Relaxed structures from a DFT study of an ordered monolayer of the sulfonic acid C6H6O3S (R-SO3H → RSO3* + ½ H2, R = phenyl) on bare W(110)

They can include metastable forms, forms that only their symmetry keeps from distorting, and reference structures, such as a clean host or a free molecule. Many lattices were held, and may come from another functional. Learned potentials proposed many of the starting structures, and made any amorphous part.

A slab (12 C, 10 H, 6 O, 2 S and 24 W atoms), relaxed in rev-vdW-DF2 with the first 12 atoms held:
54
Lattice="5.4756 7.7436 0 -3.6504 2.5812 0 0 0 30" pbc="T T F"
W -1.825 1.291 1
W 0.913 1.291 1
W 0 3.872 1
W 2.738 3.872 1
W 1.825 6.453 1
W 4.563 6.453 1
W 0 0 3.235
W -0.913 2.581 3.235
W 1.825 2.581 3.235
W 0.913 5.162 3.235
W 3.65 5.162 3.235
W 2.738 7.744 3.235
W -1.824 1.29 5.491
W 0.915 1.293 5.48
W 0 3.869 5.48
W 2.738 3.871 5.491
W 1.826 6.455 5.479
W 4.562 6.451 5.479
W -3.64 2.575 7.666
W -0.917 2.572 7.703
W 1.83 2.59 7.702
W 0.923 5.154 7.668
W 3.644 5.156 7.695
W 2.742 7.753 7.697
O -0.086 0.061 9.896
O -1.063 2.308 9.915
O 0.824 5.224 9.895
O -1.62 5.397 9.913
O -0.156 7.481 9.905
O 2.935 7.978 9.903
S -0.334 6.055 10.3
S 4.22 8.619 10.301
H 0.838 1.379 12.149
H -0.126 3.906 12.136
C -0.341 6.059 12.061
C 4.21 8.618 12.062
H 3.092 5.62 12.213
H 2.115 8.117 12.204
C -0.069 1.17 12.725
C -0.229 4.828 12.717
C 3.19 4.68 12.762
C 3.032 8.332 12.757
C -0.06 1.17 14.119
C -0.228 4.811 14.111
C 3.19 4.644 14.157
C 3.06 8.339 14.152
H 0.872 1.382 14.648
H -0.124 3.859 14.635
H 3.089 5.578 14.716
H 2.142 8.125 14.706
C -1.229 0.883 14.832
C -0.343 6.006 14.83
H -1.213 0.883 15.925
H -0.338 5.985 15.923

A slab (12 C, 10 H, 6 O, 2 S and 24 W atoms), relaxed in rev-vdW-DF2 with the first 12 atoms held:
54
Lattice="-4.563 5.1624 0 -3.6504 -5.1624 0 0 0 30" pbc="T T F"
W -2.738 -3.872 1
W -6.388 -1.291 1
W -3.65 -1.291 1
W -0.913 -1.291 1
W -4.563 1.291 1
W -1.825 1.291 1
W -4.563 -2.581 3.235
W -1.825 -2.581 3.235
W -5.476 0 3.235
W -2.738 0 3.235
W 0 0 3.235
W -3.65 2.581 3.235
W -2.738 -3.872 5.487
W -6.386 -1.293 5.495
W -3.652 -1.288 5.494
W -0.912 -1.291 5.488
W -4.559 1.287 5.476
W -1.829 1.293 5.476
W -4.536 -2.577 7.694
W -5.501 -0.005 7.693
W -2.77 -0.002 7.694
W -0.04 0.02 7.673
W -6.348 2.562 7.672
W -3.617 2.584 7.695
O -1.837 -2.488 9.924
O -4.281 -2.407 9.919
O -2.922 -0.267 9.864
O -5.754 -0.182 9.928
O -3.473 2.846 9.861
O -4.552 5.065 9.924
S -3.035 -1.687 10.303
S -7.004 -0.895 10.304
H -2.368 0.482 12.042
H -4.822 2.554 11.976
C -3.067 -1.562 12.062
C -6.986 -1.049 12.06
H -3.801 -3.58 12.311
H -5.482 0.465 12.365
C -4.192 3.163 12.628
C -2.656 -0.368 12.667
C -3.47 -2.668 12.816
C -6.154 -0.249 12.844
C -4.217 3.025 14.014
C -2.638 -0.294 14.059
C -3.438 -2.578 14.208
C -6.19 -0.405 14.231
H -2.33 0.636 14.542
H -4.895 2.301 14.471
H -3.738 -3.44 14.809
C -3.02 -1.398 14.828
C -3.395 3.822 14.816
H -5.536 0.201 14.86
H -2.999 -1.335 15.919
H -3.418 3.71 15.903

A slab (12 C, 10 H, 6 O, 2 S and 24 W atoms), relaxed in rev-vdW-DF2 with the first 12 atoms held:
54
Lattice="-8.2133 0 0 -0.9126 -5.1624 0 0 0 30" pbc="T T F"
W -8.213 -3.872 1
W -5.476 -3.872 1
W -2.738 -3.872 1
W -6.388 -1.291 1
W -3.65 -1.291 1
W -0.913 -1.291 1
W -7.301 -2.581 3.235
W -4.563 -2.581 3.235
W -1.825 -2.581 3.235
W -5.476 0 3.235
W -2.738 0 3.235
W 0 0 3.235
W -8.212 -3.871 5.481
W -5.476 -3.875 5.48
W -2.738 -3.872 5.492
W -6.388 -1.291 5.494
W -3.649 -1.289 5.48
W -0.913 -1.294 5.479
W -3.644 -5.156 7.695
W -7.296 -2.573 7.7
W -4.554 -2.588 7.669
W -1.831 -2.589 7.697
W -8.204 -0.007 7.672
W -5.483 -0.005 7.698
O -1.003 -5.095 9.895
O -3.452 -4.925 9.913
O -1.978 -2.846 9.904
O -4.652 -2.517 9.894
O -7.1 -2.342 9.911
O -5.636 -0.262 9.918
S -2.17 -4.272 10.304
S -5.812 -1.692 10.304
C -2.18 -4.253 12.064
H -5.075 -3.731 12.138
C -5.818 -1.706 12.066
H -7.48 -4.852 12.222
H -0.783 -2.603 12.157
H -2.642 -0.753 12.203
C -1.378 -3.32 12.731
C -5.406 -2.87 12.721
C -6.258 -0.583 12.768
C -2.028 -0.037 12.757
C -1.359 -3.329 14.126
C -5.43 -2.898 14.115
C -6.28 -0.631 14.162
C -1.997 -0.031 14.151
H -5.105 -3.797 14.638
H -7.532 -4.922 14.722
H -0.735 -2.605 14.656
H -2.597 -0.76 14.702
C -2.125 -4.26 14.836
C -5.866 -1.783 14.835
H -2.107 -4.261 15.929
H -5.882 -1.813 15.927

A slab (12 C, 10 H, 6 O, 2 S and 28 W atoms), relaxed in rev-vdW-DF2 with the first 14 atoms held:
58
Lattice="-9.1259 2.5812 0 -0.9126 -5.1624 0 0 0 30" pbc="T T F"
W -2.738 -3.872 1
W -9.126 -1.291 1
W -6.388 -1.291 1
W -3.65 -1.291 1
W -0.913 -1.291 1
W -7.301 1.291 1
W -4.563 1.291 1
W -7.301 -2.581 3.235
W -4.563 -2.581 3.235
W -1.825 -2.581 3.235
W -8.213 0 3.235
W -5.476 0 3.235
W -2.738 0 3.235
W 0 0 3.235
W -2.737 -3.872 5.492
W -9.126 -1.29 5.492
W -6.389 -1.291 5.476
W -3.638 -1.3 5.487
W -0.912 -1.291 5.499
W -7.313 1.301 5.487
W -4.563 1.291 5.476
W -5.476 0.001 7.588
W -0.938 -5.149 7.706
W -7.299 -2.596 7.699
W -4.566 -2.564 7.698
W -1.802 -2.593 7.702
W -8.186 0.003 7.703
W -2.764 -0.001 7.702
O -7.438 -2.856 9.893
O -4.43 -2.31 9.887
O -3.011 -0.241 9.949
O -7.965 0.248 9.95
O -1.958 -2.488 9.963
O -8.996 2.492 9.952
S -3.145 -1.676 10.328
S -7.807 1.682 10.333
H -6.949 -2.086 12.117
C -3.285 -1.712 12.085
C -7.703 1.699 12.094
H -2.366 -3.666 12.218
H -4.282 0.208 12.167
H -9.347 0.311 12.299
C -7.642 -2.677 12.719
C -3.945 -0.664 12.734
C -2.851 -2.853 12.767
C -8.611 0.925 12.823
C -3.069 -2.929 14.144
C -7.583 -2.675 14.114
C -4.163 -0.763 14.109
C -8.542 0.944 14.216
H -6.828 -2.066 14.615
H -4.682 0.047 14.628
H -2.739 -3.816 14.691
C -3.725 -1.89 14.811
H -9.244 0.342 14.797
C -7.572 1.721 14.86
H -3.905 -1.965 15.887
H -7.517 1.728 15.951

A slab (12 C, 10 H, 6 O, 2 S and 28 W atoms), relaxed in rev-vdW-DF2 with the first 14 atoms held:
58
Lattice="4.563 10.3248 0 -3.6504 2.5812 0 0 0 30" pbc="T T F"
W -1.825 1.291 1
W -2.738 3.872 1
W 0 3.872 1
W -0.913 6.453 1
W 1.825 6.453 1
W 0.913 9.034 1
W 3.65 9.034 1
W 0 0 3.235
W -0.913 2.581 3.235
W -1.825 5.162 3.235
W 0.913 5.162 3.235
W 0 7.744 3.235
W 2.738 7.744 3.235
W 1.825 10.325 3.235
W -1.827 1.291 5.5
W -2.739 3.873 5.485
W -0.002 3.872 5.485
W -0.911 6.454 5.499
W 1.827 6.458 5.49
W 0.914 9.033 5.451
W 3.648 9.031 5.491
W 2.737 7.744 7.611
W -0.009 0.008 7.678
W -0.919 2.571 7.705
W -1.817 5.174 7.706
W 0.897 5.171 7.677
W 0.014 7.756 7.718
W 1.817 10.31 7.718
O -1.121 2.358 9.934
O -3.564 2.531 9.898
O 0.986 5.099 9.898
O -1.684 5.437 9.933
O -0.214 7.509 9.918
O 1.979 10.603 9.922
S -2.407 1.703 10.319
S -1.497 6.867 10.319
C -1.49 6.904 12.08
C 2.13 12.014 12.08
H 0.085 3.713 12.173
H -2.556 3.849 12.166
H 0.569 7.533 12.209
H 2.234 9.864 12.217
C -2.51 2.92 12.742
C 0.976 3.987 12.746
C -0.335 7.282 12.768
C 2.17 10.802 12.773
C -2.549 2.927 14.136
C 0.96 4.031 14.139
C -0.37 7.319 14.163
C 2.133 10.829 14.168
H 0.038 3.786 14.672
H -2.626 3.879 14.665
H 0.529 7.6 14.717
H 2.177 9.89 14.726
C -1.543 6.986 14.846
C 2.056 12.047 14.847
H -1.564 7.02 15.938
H 2.024 12.061 15.939

A slab (12 C, 10 H, 6 O, 2 S and 28 W atoms), relaxed in rev-vdW-DF2 with the first 14 atoms held:
58
Lattice="0 7.7436 0 -6.3882 2.5812 0 0 0 30" pbc="T T F"
W -1.825 1.291 1
W -5.476 3.872 1
W -2.738 3.872 1
W 0 3.872 1
W -3.65 6.453 1
W -0.913 6.453 1
W -4.563 9.034 1
W 0 0 3.235
W -3.65 2.581 3.235
W -0.913 2.581 3.235
W -4.563 5.162 3.235
W -1.825 5.162 3.235
W -5.476 7.744 3.235
W -2.738 7.744 3.235
W -1.827 1.294 5.484
W -5.464 3.866 5.472
W -2.75 3.879 5.473
W -6.386 6.451 5.485
W -3.649 6.46 5.51
W -0.913 6.453 5.488
W -4.564 9.028 5.51
W -0.912 2.582 7.615
W -0.029 0.046 7.675
W -3.636 2.559 7.693
W -1.797 5.117 7.677
W -4.577 5.186 7.693
W -2.738 7.715 7.722
W -5.476 7.774 7.722
O -3.833 2.378 9.886
O -6.3 2.685 9.9
O -1.912 5.062 9.905
O -4.38 5.367 9.888
O -2.819 7.338 9.986
O -5.391 8.152 9.994
S -3.059 5.905 10.329
S -5.155 9.586 10.329
C -3.14 5.767 12.085
H -5.235 6.296 12.13
C -5.073 9.743 12.086
H -0.619 0.362 12.222
H -3.097 8.876 12.164
H -1.076 5.163 12.258
C -4.359 6.022 12.724
C -3.916 9.31 12.742
C -6.135 2.589 12.775
C -2.001 5.383 12.796
C -3.839 1.71 14.126
C -4.421 5.91 14.111
C -6.039 2.725 14.161
C -2.082 5.28 14.185
H -5.365 6.104 14.627
H -0.473 0.603 14.716
H -2.947 1.369 14.656
C -4.9 2.282 14.835
H -1.196 4.993 14.757
C -3.286 5.545 14.841
H -4.831 2.396 15.92
H -3.343 5.456 15.929

A slab (6 C, 5 H, 3 O, 1 S and 16 W atoms), relaxed in rev-vdW-DF2 with the first 8 atoms held:
31
Lattice="-5.4756 0 0 -0.9126 -5.1624 0 0 0 30" pbc="T T F"
W -5.476 -3.872 1
W -2.738 -3.872 1
W -3.65 -1.291 1
W -0.913 -1.291 1
W -4.563 -2.581 3.235
W -1.825 -2.581 3.235
W -2.738 0 3.235
W 0 0 3.235
W -5.487 -3.862 5.484
W -2.74 -3.875 5.485
W -3.649 -1.293 5.492
W -0.902 -1.299 5.493
W -3.661 -5.154 7.603
W -4.524 -2.608 7.712
W -1.822 -2.56 7.72
W -0.013 0 7.704
O -4.657 -2.51 9.947
O -1.648 -2.27 9.931
O -0.164 -0.244 9.945
S -0.347 -1.671 10.344
C -0.378 -1.661 12.106
H -2.033 -3.043 12.227
H -4.196 -0.272 12.214
C -1.307 -2.451 12.789
C -4.903 -0.885 12.78
C -1.282 -2.455 14.184
C -4.892 -0.903 14.173
H -2.003 -3.064 14.734
H -4.16 -0.298 14.714
C -0.34 -1.685 14.874
H -0.327 -1.694 15.967

A slab (6 C, 5 H, 3 O, 1 S and 16 W atoms), relaxed in rev-vdW-DF2 with the first 8 atoms held:
31
Lattice="5.4756 0 0 -1.8252 5.1624 0 0 0 30" pbc="T T F"
W 0.913 1.291 1
W 3.65 1.291 1
W 0 3.872 1
W 2.738 3.872 1
W 0 0 3.235
W 2.738 0 3.235
W -0.913 2.581 3.235
W 1.825 2.581 3.235
W 0.901 1.299 5.473
W 3.652 1.29 5.496
W 0.001 3.872 5.496
W 2.75 3.863 5.492
W 2.72 0.014 7.596
W -0.877 2.557 7.719
W 1.831 2.595 7.714
W 3.641 5.153 7.714
O 4.473 2.645 9.935
O 3.452 4.904 9.95
O 2.003 2.863 9.955
S 3.309 3.472 10.346
C 3.315 3.476 12.11
H -0.391 2.247 12.248
H 1.538 4.713 12.202
C 4.314 2.788 12.802
C 2.306 4.185 12.773
C 4.297 2.816 14.199
C 2.306 4.202 14.166
H 1.525 4.75 14.698
H -0.404 2.283 14.755
C 3.298 3.518 14.878
H 3.293 3.535 15.97

A slab (6 C, 5 H, 3 O, 1 S and 16 W atoms), relaxed in rev-vdW-DF2 with the first 8 atoms held:
31
Lattice="3.6504 5.1624 0 -3.6504 2.5812 0 0 0 30" pbc="T T F"
W -1.825 1.291 1
W 0.913 1.291 1
W 0 3.872 1
W 2.738 3.872 1
W 0 0 3.235
W -0.913 2.581 3.235
W 1.825 2.581 3.235
W 0.913 5.162 3.235
W -1.826 1.292 5.455
W -2.738 3.869 5.493
W 0.001 3.871 5.508
W -0.91 6.453 5.493
W -3.649 2.581 7.602
W -0.923 2.568 7.726
W -1.814 5.154 7.679
W 0.923 5.179 7.723
O 1.747 2.636 9.896
O -0.692 2.808 9.942
O 0.77 4.886 9.939
S 0.593 3.462 10.331
H 0.398 1.292 12.142
C 0.606 3.446 12.091
H 0.833 5.585 12.265
C 0.493 2.207 12.733
C 0.745 4.639 12.804
C 0.517 2.172 14.126
C 0.765 4.584 14.2
H 0.438 1.212 14.643
H 0.867 5.508 14.774
C 0.648 3.357 14.858
H 0.664 3.322 15.949
